Relaxed point defects in Ge2Li4ZnTeSe6 (Cc)

Each is one defect in a periodic cell, named by the atoms that it adds and removes. Nearby atoms may have rearranged, and its site needn't be the most stable one. Unless it was free, the lattice is the bulk crystal's, which may come from another functional.

Li in place of one Se atom (Ge8Li17Se23Te4Zn4, charge +3), loosely relaxed in r2SCAN+rVV10:
56
Lattice="-9.1024 -3.473 0.0294 0.7603 0 -10.6174 9.1024 -10.419 -0.0294" pbc="T T T"
Se 3.79 -7.818 -10.335
Ge 4.624 -5.672 -10.046
Ge -4.438 -2.178 -10.007
Se -1.12 -5.857 -9.824
Se 7.934 -9.333 -9.747
Zn -0.721 -8.235 -9.268
Zn -0.73 -1.335 -9.227
Te 2.611 -4.324 -9.007
Te 2.584 -11.522 -8.883
Se -2.787 -9.099 -8.354
Li -5.833 -5.093 -8.423
Se -2.791 -2.166 -8.291
Li 3.361 -8.876 -8.147
Li -2.25 -4.596 -7.92
Li 6.878 -7.995 -7.722
Se 1.029 -8.191 -7.499
Se 0.906 -1.151 -7.339
Li 1.766 -5.92 -6.805
Se -4.124 -5.823 -6.74
Se 5.194 -9.475 -6.576
Li 1.723 -12.801 -6.458
Li -3.423 -8.141 -6.119
Li 5.564 -11.837 -6.033
Se -0.422 -4.621 -6.031
Se -0.324 -11.399 -5.94
Ge 0.856 -2.773 -5.72
Ge 0.35 -9.157 -5.48
Se 3.765 -6.037 -5.253
Se -5.428 -2.539 -4.942
Ge 4.353 -8.231 -4.828
Ge -4.722 -4.743 -4.789
Se -1.498 -8.116 -4.463
Zn -1.016 -5.8 -3.899
Te 2.4 -2.701 -3.751
Zn -1.039 -11.826 -3.741
Te 2.261 -9.345 -3.699
Se -3.082 -4.889 -3.099
Li 2.995 -5.58 -2.957
Li 2.802 -12.016 -2.864
Se 5.867 -8.311 -2.928
Li -2.639 -9.307 -2.396
Se 0.465 -12.762 -2.062
Se 0.642 -5.673 -2.136
Li -3.157 -2.926 -1.636
Li 7.075 -10.448 -1.541
Li 1.214 -8.012 -1.405
Li -7.758 -4.701 -1.396
Se 4.573 -11.293 -1.252
Se -4.557 -8.071 -1.34
Li -3.765 -5.832 -0.839
Se -0.737 -9.44 -0.656
Se -0.785 -2.438 -0.669
Li 5.023 -8.893 -0.521
Ge -0.071 -4.678 -0.127
Ge -0.098 -11.606 -0.033
Se -5.665 -4.364 -0.037

Li in place of one Se atom (Ge8Li17Se23Te4Zn4, charge -1), loosely relaxed in r2SCAN+rVV10:
56
Lattice="-9.1024 -3.473 0.0294 0.7603 0 -10.6174 9.1024 -10.419 -0.0294" pbc="T T T"
Se -4.952 -4.394 -10.438
Se 4.099 -7.932 -10.35
Ge 4.749 -5.719 -10.079
Se 8.055 -9.263 -9.844
Se -1.112 -5.798 -9.805
Ge -4.534 -2.176 -9.719
Zn -0.608 -8.21 -9.341
Te 2.697 -4.391 -9.057
Zn -0.684 -1.059 -8.96
Te 2.583 -11.696 -8.4
Se -2.727 -8.938 -8.331
Li 3.332 -9.042 -8.208
Li -5.952 -5.137 -8.197
Se -2.678 -2.24 -8.204
Li 6.943 -7.892 -8.009
Li -2.043 -4.634 -7.624
Se 1.087 -8.035 -7.489
Se 0.907 -1.192 -7.124
Li 1.843 -5.783 -6.798
Li 4.889 -11.638 -6.574
Se 5.285 -9.214 -6.598
Se -4.115 -5.637 -6.568
Se -0.328 -11.219 -6.182
Li -3.452 -7.996 -6.079
Se -0.163 -4.667 -5.966
Li 1.466 -13.064 -5.64
Ge 0.325 -9.054 -5.519
Se 3.729 -5.866 -5.208
Ge 0.015 -2.367 -5.159
Ge 4.334 -8.059 -4.829
Se -5.274 -2.34 -4.682
Ge -4.749 -4.604 -4.576
Se -1.523 -8.082 -4.415
Zn -1.24 -12.022 -4.127
Zn -1.014 -5.713 -3.984
Te 2.254 -9.296 -3.747
Te 2.378 -2.53 -3.642
Se 0.32 -13.379 -3.097
Se 5.844 -8.233 -2.997
Li 2.94 -5.076 -3.007
Se -2.968 -4.664 -2.963
Li -1.306 -1.456 -2.983
Li 2.492 -12.135 -2.686
Li -2.315 -9.399 -2.26
Se 0.663 -5.687 -2.106
Se -4.345 -8.201 -1.376
Li -7.719 -4.571 -1.374
Li 1.39 -7.989 -1.325
Se 4.332 -11.426 -1.094
Li -3.272 -3.049 -0.993
Li -3.834 -5.868 -0.85
Li 5.291 -9.181 -0.68
Se -0.463 -9.484 -0.559
Se -0.755 -2.36 -0.515
Ge 0.302 -11.837 -0.154
Ge -0.056 -4.62 -0.137

Li in place of one Se atom (Ge8Li17Se23Te4Zn4, charge +2, atomic moments summing to 0.6 μB), loosely relaxed in r2SCAN+rVV10:
56
Lattice="-9.1024 -3.473 0.0294 0.7603 0 -10.6174 9.1024 -10.419 -0.0294" pbc="T T T"
Se -5.128 -4.167 -10.526
Se 4.074 -8.107 -10.408
Ge -4.152 -1.946 -10.41
Ge 4.524 -5.83 -9.954
Se 7.863 -9.379 -9.791
Se -1.24 -5.875 -9.622
Zn -0.77 -8.238 -9.109
Te 2.622 -11.853 -8.991
Zn -0.738 -1.324 -9.011
Te 2.541 -4.566 -8.879
Se -2.831 -9.279 -8.272
Li -5.802 -5.306 -8.32
Se -2.881 -2.145 -8.342
Li 3.267 -9.019 -8.217
Li 6.908 -8.181 -7.619
Li -2.206 -4.509 -7.615
Se 1.011 -8.32 -7.391
Se 1.033 -1.246 -7.329
Li 1.695 -6 -6.557
Se -4.112 -5.821 -6.586
Se 4.995 -9.4 -6.527
Li 1.765 -12.891 -6.384
Li 5.64 -11.744 -6.051
Li -3.487 -8.187 -6.065
Se -0.32 -11.555 -5.869
Se -0.326 -4.574 -5.863
Ge 0.302 -9.333 -5.375
Ge 0.335 -2.362 -5.362
Se 3.713 -5.979 -5.055
Se -5.332 -2.478 -4.854
Ge 4.29 -8.192 -4.688
Ge -4.781 -4.734 -4.655
Se -1.505 -8.115 -4.481
Se -1.501 -1.203 -4.436
Zn 7.958 -9.232 -3.906
Zn -1.083 -5.754 -3.85
Te 2.224 -9.373 -3.571
Te 2.261 -2.489 -3.604
Se 5.893 -8.415 -2.892
Li 2.836 -5.148 -2.887
Se -3.191 -4.982 -2.893
Li 2.845 -12.032 -2.787
Li -2.547 -9.402 -2.596
Li -2.253 -2.689 -2.557
Se 0.558 -12.721 -2.083
Se 0.544 -5.769 -1.973
Li -7.9 -4.622 -1.352
Li 1.25 -8.073 -1.266
Se -4.458 -8.259 -1.191
Li 5.113 -9.785 -0.844
Li -3.972 -5.854 -0.602
Se -0.775 -9.485 -0.529
Se -0.799 -2.467 -0.483
Li 5.964 -7.17 -0.161
Ge -0.12 -11.728 -0.075
Ge -0.198 -4.713 -0.003

Li in place of one Te atom (Ge8Li17Se24Te3Zn4, charge +1), loosely relaxed in r2SCAN+rVV10:
56
Lattice="-9.1024 -3.473 0.0294 0.7603 0 -10.6174 9.1024 -10.419 -0.0294" pbc="T T T"
Se -5.141 -4.543 -10.377
Ge 1.039 -11.614 -10.348
Se 3.955 -8.081 -10.285
Ge -4.006 -2.599 -10.221
Ge 4.66 -5.838 -10.113
Se 8.018 -9.279 -9.749
Se -1.199 -5.852 -9.687
Zn -0.722 -8.261 -9.275
Zn -0.712 -1.164 -9.199
Te 2.608 -4.58 -8.976
Li 2.811 -9.811 -8.529
Se -2.83 -9.171 -8.328
Se -2.757 -2.267 -8.328
Li -5.867 -5.402 -8.131
Li 6.922 -8.147 -7.773
Li 3.744 -7.312 -7.675
Li -2.18 -4.652 -7.629
Se 1.007 -8.319 -7.418
Se 0.959 -1.288 -7.362
Se 4.835 -9.384 -6.756
Se -4.081 -5.906 -6.557
Li 1.458 -5.921 -6.648
Li 1.514 -12.959 -6.371
Li 5.634 -11.656 -6.086
Li -3.479 -8.255 -6.035
Se -0.432 -11.483 -5.86
Se -0.42 -4.532 -5.818
Ge 0.26 -9.281 -5.366
Ge 0.263 -2.319 -5.354
Se 3.611 -6.075 -5.291
Se -5.416 -2.492 -5.163
Ge 4.234 -8.28 -4.765
Ge -4.799 -4.698 -4.719
Se -1.558 -8.115 -4.417
Se -1.538 -1.112 -4.428
Zn 8.03 -9.158 -3.787
Zn -1.184 -5.736 -3.811
Te 2.197 -9.402 -3.603
Te 2.237 -2.44 -3.641
Li 2.766 -5.13 -3.092
Li 2.772 -12.118 -3.008
Se 5.842 -8.381 -3.031
Se -3.233 -4.788 -2.918
Li -2.461 -9.491 -2.354
Li -2.492 -2.394 -2.42
Se 0.576 -12.62 -1.987
Se 0.54 -5.769 -2.043
Se -4.51 -8.263 -1.4
Li -7.873 -4.508 -1.405
Se 4.571 -11.553 -1.325
Li 1.219 -8.061 -1.258
Li 5.276 -9.181 -0.653
Li -3.904 -5.932 -0.735
Se -0.713 -2.451 -0.552
Se -0.693 -9.484 -0.545
Ge -0.149 -4.691 -0.068

Li in place of one Te atom (Ge8Li17Se24Te3Zn4, charge +3), loosely relaxed in r2SCAN+rVV10:
56
Lattice="-9.1024 -3.473 0.0294 0.7603 0 -10.6174 9.1024 -10.419 -0.0294" pbc="T T T"
Se -5.12 -4.549 -10.36
Se 4.008 -8.065 -10.217
Ge -3.938 -2.643 -10.224
Ge 4.654 -5.796 -10.108
Se -1.207 -5.873 -9.67
Se 8.006 -9.389 -9.627
Zn -0.611 -1.456 -9.213
Zn -0.743 -8.2 -9.075
Te 2.612 -4.565 -8.963
Li 3.034 -9.573 -8.317
Se -2.852 -9.127 -8.292
Se -2.733 -2.264 -8.312
Li -5.848 -5.385 -8.116
Li 6.919 -8.006 -7.709
Li 3.946 -7.113 -7.568
Li -2.179 -4.673 -7.586
Se 1.065 -8.291 -7.391
Se 0.973 -1.271 -7.375
Se 4.946 -9.277 -6.659
Li 1.509 -5.897 -6.613
Se -4.092 -5.918 -6.546
Li 1.57 -12.987 -6.336
Li 5.573 -11.64 -6.116
Li -3.468 -8.221 -5.973
Se -0.348 -11.472 -5.948
Se -0.391 -4.545 -5.819
Ge 0.287 -9.269 -5.365
Ge 0.266 -2.332 -5.374
Se 3.621 -6.01 -5.197
Se -5.4 -2.499 -5.129
Ge 4.245 -8.201 -4.692
Ge -4.782 -4.711 -4.707
Se -1.596 -1.188 -4.487
Se -1.515 -8.105 -4.431
Zn 7.876 -9.244 -4.083
Zn -1.159 -5.718 -3.806
Te 2.235 -9.449 -3.62
Te 2.201 -2.363 -3.631
Li 2.81 -12.127 -2.998
Se 5.907 -8.337 -2.997
Li 2.689 -5.045 -3.044
Se -3.229 -4.841 -2.908
Li -2.555 -2.446 -2.476
Li -2.515 -9.387 -2.443
Se 0.457 -12.76 -2.133
Se 0.536 -5.883 -2.014
Se -4.526 -8.255 -1.401
Se 4.573 -11.572 -1.31
Li 1.442 -8.101 -1.329
Li -7.875 -4.614 -1.303
Li 5.207 -9.21 -0.668
Li -3.899 -5.949 -0.723
Se -0.73 -2.557 -0.63
Ge -0.628 -11.659 -0.462
Se -0.658 -9.387 -0.508
Ge -0.126 -4.78 -0.055

Li in place of one Te atom (Ge8Li17Se24Te3Zn4, charge -1), relaxed in r2SCAN+rVV10:
56
Lattice="-9.1024 -3.473 0.0294 0.7603 0 -10.6174 9.1024 -10.419 -0.0294" pbc="T T T"
Ge 0.942 -11.644 -10.376
Se 4.036 -8.06 -10.341
Se -5.235 -4.173 -10.264
Ge 4.675 -5.812 -10.103
Ge 4.442 -12.255 -9.75
Se 7.938 -9.335 -9.818
Se -1.19 -5.88 -9.666
Zn -0.71 -8.28 -9.299
Zn -0.792 -1.216 -9.152
Te 2.602 -4.612 -8.931
Li 3.012 -10.13 -8.658
Se -2.807 -9.194 -8.312
Li -5.85 -5.364 -8.228
Se -2.68 -2.298 -8.244
Li 6.953 -8.187 -7.816
Li 3.686 -7.441 -7.716
Li -2.198 -4.61 -7.642
Se 1.109 -8.453 -7.509
Se 0.995 -1.248 -7.342
Se 4.917 -9.41 -6.718
Li 1.41 -6.015 -6.699
Se -4.091 -5.957 -6.57
Li 1.657 -12.96 -6.35
Li 5.758 -11.729 -6.136
Li -3.495 -8.304 -6.023
Se -0.357 -11.544 -5.915
Se -0.382 -4.515 -5.817
Ge 0.368 -9.348 -5.414
Se 3.542 -6.102 -5.292
Ge 0.278 -2.278 -5.35
Se -5.325 -2.514 -5.065
Ge 4.257 -8.289 -4.76
Ge -4.768 -4.748 -4.716
Se -1.452 -8.119 -4.516
Se -1.549 -1.182 -4.333
Zn 8.021 -9.213 -3.835
Zn -1.096 -5.744 -3.821
Te 2.271 -9.587 -3.614
Te 2.226 -2.4 -3.581
Se 5.932 -8.178 -3.095
Li 2.809 -5.073 -3.052
Se -3.196 -4.921 -2.921
Li 2.933 -12.423 -2.758
Li -2.486 -9.277 -2.377
Li -2.635 -2.461 -2.273
Se 0.55 -12.595 -2.045
Se 0.589 -5.822 -2.022
Se 4.637 -11.551 -1.267
Li 1.284 -8.157 -1.308
Se -4.519 -8.068 -1.307
Li -7.877 -4.449 -1.212
Li 5.295 -9.242 -0.844
Se -0.723 -9.453 -0.598
Li -4.114 -5.594 -0.545
Se -0.715 -2.498 -0.549
Ge -0.148 -4.715 -0.057

Li in place of one Te atom (Ge8Li17Se24Te3Zn4, charge -3), loosely relaxed in r2SCAN+rVV10:
56
Lattice="-9.1024 -3.473 0.0294 0.7603 0 -10.6174 9.1024 -10.419 -0.0294" pbc="T T T"
Ge 0.999 -11.582 -10.512
Se 4.239 -8.021 -10.468
Se -5.211 -4.285 -10.19
Ge 4.731 -5.779 -10.107
Se 8.033 -9.308 -9.754
Se -1.203 -5.883 -9.749
Ge 4.464 -12.384 -9.633
Zn -0.551 -8.288 -9.52
Zn -0.759 -1.206 -9.127
Te 2.579 -4.668 -8.905
Li 3.032 -10.285 -8.683
Se -2.709 -9.074 -8.375
Li -5.897 -5.481 -8.191
Se -2.6 -2.371 -8.191
Se 1.332 -8.534 -8.079
Li 3.644 -7.568 -7.906
Li 7.013 -8.098 -7.753
Li -2.129 -4.695 -7.614
Se 0.998 -1.291 -7.287
Se 4.925 -9.42 -6.755
Li 1.324 -6.331 -6.8
Se -4.122 -5.868 -6.523
Li 1.48 -12.928 -6.277
Li 5.73 -11.734 -6.13
Li -3.587 -8.276 -6.031
Se -0.326 -11.304 -5.923
Se -0.369 -4.636 -5.736
Ge 0.284 -8.902 -5.414
Se 3.476 -6.199 -5.383
Ge 0.231 -2.365 -5.328
Se -5.432 -2.443 -5.081
Ge 4.192 -8.377 -4.755
Ge -4.82 -4.654 -4.674
Se -1.533 -1.13 -4.362
Se -1.889 -8.092 -4.248
Zn 8.11 -9.058 -3.971
Zn -1.33 -5.84 -3.736
Te 2.224 -2.445 -3.597
Te 2.285 -9.506 -3.468
Se 5.938 -8.297 -3.141
Li 2.778 -5.164 -3.132
Se -3.265 -4.66 -2.865
Li 2.913 -12.104 -2.792
Li -2.761 -9.408 -2.362
Li -2.566 -2.289 -2.241
Se 0.581 -12.721 -2.095
Se 0.534 -5.809 -2.03
Se -4.601 -8.021 -1.349
Li 1.288 -8.124 -1.191
Li -7.768 -4.503 -1.233
Se 4.636 -11.611 -1.122
Se -0.799 -9.542 -0.873
Li 5.435 -9.308 -0.853
Li -4.103 -5.595 -0.611
Se -0.652 -2.454 -0.521
Ge -0.133 -4.698 -0.056

Li in place of one Te atom (Ge8Li17Se24Te3Zn4, charge +2, atomic moments summing to 0.6 μB), loosely relaxed in r2SCAN+rVV10:
56
Lattice="-9.1024 -3.473 0.0294 0.7603 0 -10.6174 9.1024 -10.419 -0.0294" pbc="T T T"
Se -5.148 -4.529 -10.364
Se 3.969 -8.065 -10.257
Ge -3.955 -2.627 -10.216
Ge 4.661 -5.815 -10.11
Se 7.932 -9.358 -9.711
Se -1.2 -5.866 -9.693
Zn -0.736 -8.241 -9.183
Zn -0.659 -1.281 -9.195
Te 2.616 -4.569 -8.972
Li 2.924 -9.618 -8.389
Se -2.842 -9.161 -8.304
Se -2.732 -2.285 -8.312
Li -5.837 -5.405 -8.12
Li 6.911 -8.094 -7.742
Li 3.873 -7.189 -7.621
Li -2.156 -4.672 -7.616
Se 1.016 -8.275 -7.389
Se 0.989 -1.288 -7.37
Se 4.87 -9.337 -6.722
Li 1.498 -5.891 -6.626
Se -4.064 -5.902 -6.547
Li 1.533 -12.993 -6.315
Li 5.599 -11.655 -6.107
Li -3.472 -8.232 -6.003
Se -0.393 -11.471 -5.922
Se -0.402 -4.546 -5.815
Ge 0.255 -9.267 -5.36
Ge 0.275 -2.332 -5.371
Se 3.621 -6.048 -5.247
Se -5.41 -2.489 -5.128
Ge 4.224 -8.253 -4.738
Ge -4.776 -4.696 -4.71
Se -1.562 -1.154 -4.471
Se -1.552 -8.113 -4.399
Zn 7.941 -9.203 -3.956
Zn -1.168 -5.727 -3.798
Te 2.244 -2.427 -3.652
Te 2.202 -9.417 -3.614
Li 2.761 -5.099 -3.063
Li 2.769 -12.13 -2.986
Se 5.856 -8.379 -3.034
Se -3.223 -4.803 -2.905
Li -2.498 -9.482 -2.41
Li -2.514 -2.403 -2.438
Se 0.491 -12.71 -2.092
Se 0.557 -5.804 -2.035
Se -4.491 -8.262 -1.393
Li -7.86 -4.567 -1.393
Se 4.561 -11.568 -1.314
Li 1.3 -8.075 -1.287
Li 5.212 -9.185 -0.696
Li -3.916 -5.927 -0.729
Se -0.713 -2.485 -0.581
Se -0.7 -9.43 -0.534
Ge -0.137 -4.724 -0.068
Ge -0.096 -11.674 -0.036

Li in place of one Te atom (Ge8Li17Se24Te3Zn4, charge -2, atomic moments summing to 0.7 μB), loosely relaxed in r2SCAN+rVV10:
56
Lattice="-9.1024 -3.473 0.0294 0.7603 0 -10.6174 9.1024 -10.419 -0.0294" pbc="T T T"
Ge 0.948 -11.607 -10.443
Se 4.085 -8.075 -10.368
Se -5.23 -4.23 -10.207
Ge 4.7 -5.832 -10.113
Se 7.956 -9.316 -9.828
Ge 4.444 -12.315 -9.686
Se -1.217 -5.861 -9.732
Zn -0.651 -8.258 -9.404
Zn -0.79 -1.197 -9.165
Te 2.6 -4.635 -8.95
Li 2.972 -10.175 -8.667
Se -2.763 -9.157 -8.357
Li -5.887 -5.437 -8.205
Se -2.647 -2.308 -8.212
Li 6.958 -8.179 -7.801
Li 3.618 -7.506 -7.774
Se 1.153 -8.432 -7.735
Li -2.174 -4.632 -7.646
Se 0.978 -1.292 -7.327
Li 1.386 -6.076 -6.757
Se 4.89 -9.406 -6.733
Se -4.109 -5.899 -6.557
Li 1.608 -12.982 -6.351
Li 5.744 -11.706 -6.128
Li -3.553 -8.28 -6.066
Se -0.357 -11.558 -5.95
Se -0.393 -4.564 -5.786
Ge 0.36 -9.274 -5.43
Se 3.52 -6.136 -5.332
Ge 0.236 -2.317 -5.336
Se -5.366 -2.474 -5.076
Ge 4.247 -8.316 -4.739
Ge -4.789 -4.696 -4.699
Se -1.632 -8.094 -4.486
Se -1.562 -1.177 -4.322
Zn 8.068 -9.182 -3.892
Zn -1.216 -5.804 -3.798
Te 2.222 -2.395 -3.61
Te 2.36 -9.54 -3.487
Se 5.964 -8.2 -3.11
Li 2.784 -5.089 -3.107
Se -3.241 -4.82 -2.886
Li 2.931 -12.21 -2.804
Li -2.552 -9.292 -2.439
Li -2.603 -2.422 -2.243
Se 0.588 -12.642 -2.063
Se 0.554 -5.802 -2.044
Se -4.551 -8.091 -1.343
Li 1.292 -8.12 -1.293
Se 4.647 -11.611 -1.189
Li -7.809 -4.465 -1.221
Li 5.309 -9.275 -0.878
Se -0.746 -9.468 -0.726
Li -4.147 -5.63 -0.586
Se -0.679 -2.464 -0.544
Ge -0.149 -4.696 -0.072

Li in place of one Ge atom (Ge7Li17Se24Te4Zn4, charge -3), loosely relaxed in r2SCAN+rVV10:
56
Lattice="-9.1024 -3.473 0.0294 0.7603 0 -10.6174 9.1024 -10.419 -0.0294" pbc="T T T"
Se 4.07 -8.027 -10.425
Se -5.081 -4.494 -10.372
Ge -4.411 -2.312 -10.001
Ge 4.643 -5.786 -9.936
Se 7.932 -9.22 -9.686
Se -1.287 -5.81 -9.575
Zn -0.698 -1.247 -9.336
Zn -0.895 -8.05 -9.113
Te 2.615 -11.501 -8.923
Te 2.622 -4.664 -8.944
Li 3.191 -8.812 -8.252
Se -2.789 -2.072 -8.28
Se -2.745 -9.319 -8.222
Li -5.94 -5.575 -8.239
Li -2.2 -4.521 -7.723
Li 6.961 -8.13 -7.597
Se 0.946 -8.143 -7.307
Se 0.951 -1.197 -7.341
Li 1.746 -12.851 -6.61
Se 4.963 -9.314 -6.564
Li 1.743 -5.82 -6.647
Se -4.1 -5.727 -6.575
Li -3.492 -8.121 -6.172
Li 5.609 -11.663 -6.036
Se -0.342 -4.49 -5.942
Se -0.259 -11.501 -5.838
Ge 0.304 -2.302 -5.362
Ge 0.273 -9.226 -5.34
Se 3.73 -5.897 -5.091
Se -5.435 -2.437 -5.016
Ge 4.303 -8.098 -4.697
Ge -4.772 -4.656 -4.642
Se -1.598 -8.12 -4.442
Se -1.545 -1.158 -4.389
Zn 7.993 -9.214 -3.892
Zn -0.982 -5.73 -3.873
Te 2.234 -9.304 -3.58
Te 2.249 -2.395 -3.579
Se 5.957 -8.256 -2.974
Se -3.118 -4.803 -2.953
Li 2.813 -11.945 -2.925
Li 2.827 -5.109 -2.906
Li -2.512 -9.313 -2.298
Se 0.621 -5.704 -2.186
Li -2.437 -2.4 -2.211
Se 0.567 -12.588 -2.024
Se 4.61 -11.574 -1.307
Li 1.291 -7.848 -1.293
Se -4.469 -8.159 -1.224
Li -7.872 -4.493 -1.236
Li 5.254 -9.231 -0.722
Li -3.82 -5.813 -0.623
Se -0.64 -2.347 -0.568
Se -0.685 -9.295 -0.483
Li -0.209 -4.713 -0.129
Ge -0.133 -11.53 -0.023

Li in place of one Ge atom (Ge7Li17Se24Te4Zn4, charge -2, atomic moments summing to 0.6 μB), loosely relaxed in r2SCAN+rVV10:
56
Lattice="-9.1024 -3.473 0.0294 0.7603 0 -10.6174 9.1024 -10.419 -0.0294" pbc="T T T"
Se 4.035 -8.015 -10.448
Se -5.01 -4.499 -10.397
Ge 4.617 -5.787 -10.002
Ge -4.383 -2.305 -10.007
Se 7.917 -9.208 -9.691
Se -1.217 -5.84 -9.493
Zn -0.713 -1.212 -9.277
Zn -0.898 -8.127 -9.084
Te 2.634 -11.515 -8.939
Te 2.56 -4.632 -8.939
Li 3.193 -8.83 -8.261
Li -5.997 -5.477 -8.29
Se -2.782 -2.092 -8.263
Se -2.847 -9.27 -8.218
Li -2.261 -4.536 -7.682
Li 6.933 -8.098 -7.603
Se 0.931 -8.191 -7.312
Se 0.929 -1.165 -7.308
Li 1.754 -12.825 -6.598
Se 4.967 -9.325 -6.579
Li 1.671 -5.869 -6.619
Se -4.182 -5.774 -6.589
Li -3.467 -8.11 -6.106
Li 5.63 -11.66 -6.01
Se -0.357 -4.48 -5.935
Se -0.277 -11.508 -5.849
Ge 0.277 -9.255 -5.326
Ge 0.299 -2.292 -5.337
Se 3.715 -5.898 -5.139
Se -5.419 -2.446 -5.017
Ge 4.304 -8.1 -4.722
Ge -4.786 -4.665 -4.647
Se -1.571 -8.116 -4.417
Se -1.54 -1.17 -4.334
Zn 7.984 -9.207 -3.893
Zn -0.956 -5.734 -3.875
Te 2.252 -9.321 -3.599
Te 2.253 -2.395 -3.573
Se 5.945 -8.24 -2.988
Se -3.096 -4.826 -2.98
Li 2.859 -11.949 -2.913
Li 2.86 -5.087 -2.948
Li -2.522 -9.317 -2.296
Se 0.672 -5.718 -2.187
Li -2.358 -2.446 -2.174
Se 0.576 -12.565 -2.037
Se 4.688 -11.591 -1.308
Li 1.26 -7.899 -1.324
Li -7.812 -4.448 -1.268
Se -4.465 -8.101 -1.228
Li 5.244 -9.219 -0.739
Li -3.754 -5.766 -0.647
Se -0.711 -9.308 -0.467
Se -0.526 -2.329 -0.462
Li -0.372 -4.729 -0.279
Ge -0.126 -11.542 -0.023

Zn in place of one Se atom (Ge8Li16Se23Te4Zn5, charge +2), loosely relaxed in r2SCAN+rVV10:
56
Lattice="-9.1024 -3.473 0.0294 0.7603 0 -10.6174 9.1024 -10.419 -0.0294" pbc="T T T"
Se 3.969 -8.095 -10.346
Ge 4.853 -12.021 -10.236
Ge 4.514 -5.779 -9.954
Se 7.811 -9.373 -9.72
Se -1.222 -5.866 -9.697
Zn -0.758 -8.216 -9.115
Te 2.584 -4.41 -8.958
Zn -0.74 -1.382 -9.05
Te 2.508 -11.715 -8.894
Li -5.584 -4.7 -8.664
Se -2.836 -9.273 -8.282
Se -2.883 -2.132 -8.291
Li 3.091 -9.08 -8.147
Li -2.149 -4.56 -7.674
Li 6.761 -8.156 -7.548
Se 1.051 -1.286 -7.402
Se 0.917 -8.218 -7.298
Se -4.187 -5.824 -6.825
Li 1.855 -5.941 -6.562
Se 4.904 -9.418 -6.483
Li 1.608 -12.914 -6.386
Li -3.52 -8.167 -6.073
Li 5.612 -11.726 -6.038
Se -0.233 -4.622 -5.973
Se -0.485 -11.587 -5.823
Ge 0.348 -2.398 -5.429
Ge 0.217 -9.373 -5.349
Se -5.396 -2.503 -4.96
Se 3.762 -6.067 -4.904
Ge -4.777 -4.748 -4.851
Ge 4.152 -8.332 -4.592
Se -1.51 -1.293 -4.463
Se -1.553 -8.148 -4.425
Zn -1.011 -5.789 -3.981
Zn 7.855 -9.338 -3.857
Te 2.285 -2.468 -3.69
Te 2.152 -9.616 -3.559
Se -3.141 -5.048 -3.147
Li 2.812 -5.075 -2.848
Li 2.902 -12.689 -2.659
Li -2.777 -9.521 -2.697
Se 5.751 -8.646 -2.733
Li -2.347 -2.747 -2.548
Se 0.445 -12.742 -2.057
Se 0.554 -5.768 -2.024
Li 1.219 -8.117 -1.377
Li -7.801 -4.599 -1.312
Se -4.441 -8.244 -1.191
Li -3.832 -5.764 -0.804
Se -0.835 -9.47 -0.566
Se -5.441 -3.739 -0.569
Zn 4.974 -9.754 -0.535
Se -0.781 -2.445 -0.546
Ge -0.139 -11.679 -0.061
Li 5.991 -7.056 -0.084
Ge -0.174 -4.699 -0.053

Zn in place of one Se atom (Ge8Li16Se23Te4Zn5, charge -2), loosely relaxed in r2SCAN+rVV10:
56
Lattice="-9.1024 -3.473 0.0294 0.7603 0 -10.6174 9.1024 -10.419 -0.0294" pbc="T T T"
Li -3.317 -6.247 -10.52
Ge 0.793 -4.685 -10.524
Se 4.185 -8.29 -10.377
Ge 4.693 -5.87 -10.393
Se -5.207 -4.653 -10.253
Ge -4.451 -2.472 -10.028
Se 7.873 -9.31 -9.804
Se -1.056 -5.82 -9.561
Zn -0.813 -1.284 -9.219
Zn -0.72 -8.251 -9.112
Te 2.594 -11.581 -9.018
Te 2.657 -4.66 -8.796
Se -2.835 -8.991 -8.318
Li 3.267 -8.911 -8.251
Se -2.847 -2.236 -8.281
Li -6.033 -5.48 -8.023
Li 6.841 -7.891 -7.804
Li -2.181 -4.615 -7.499
Se 1.044 -8.247 -7.372
Se 0.8 -1.16 -7.351
Li 1.571 -12.782 -6.685
Se 5.044 -9.248 -6.595
Li 1.608 -5.908 -6.595
Se -4.182 -5.713 -6.452
Li 5.479 -11.632 -6.1
Li -3.395 -8.043 -6.001
Se -0.412 -11.452 -5.894
Se -0.326 -4.506 -5.75
Ge 0.291 -9.235 -5.36
Ge 0.152 -2.238 -5.346
Se 3.681 -5.887 -5.188
Se -5.602 -2.335 -5.162
Ge 4.314 -8.065 -4.742
Ge -4.813 -4.477 -4.503
Se -1.38 -7.909 -4.397
Se -1.738 -1.173 -4.37
Zn 7.883 -9.203 -3.932
Te 2.051 -2.242 -3.654
Te 2.256 -9.263 -3.599
Zn -0.912 -5.435 -3.495
Li 2.926 -4.775 -3.061
Li 2.778 -11.92 -3.004
Se 5.918 -8.14 -2.967
Zn -3.196 -5.5 -2.939
Li -2.46 -9.175 -2.482
Li -2.375 -2.835 -2.443
Se 0.533 -12.715 -2.098
Se -4.134 -7.436 -1.978
Se 0.888 -5.765 -1.845
Se 4.703 -11.981 -1.422
Li -7.856 -4.581 -1.268
Li 1.409 -8.134 -1.142
Li 5.21 -9.522 -0.922
Se -0.727 -9.395 -0.566
Se -0.706 -2.511 -0.537
Ge -0.149 -11.643 -0.112
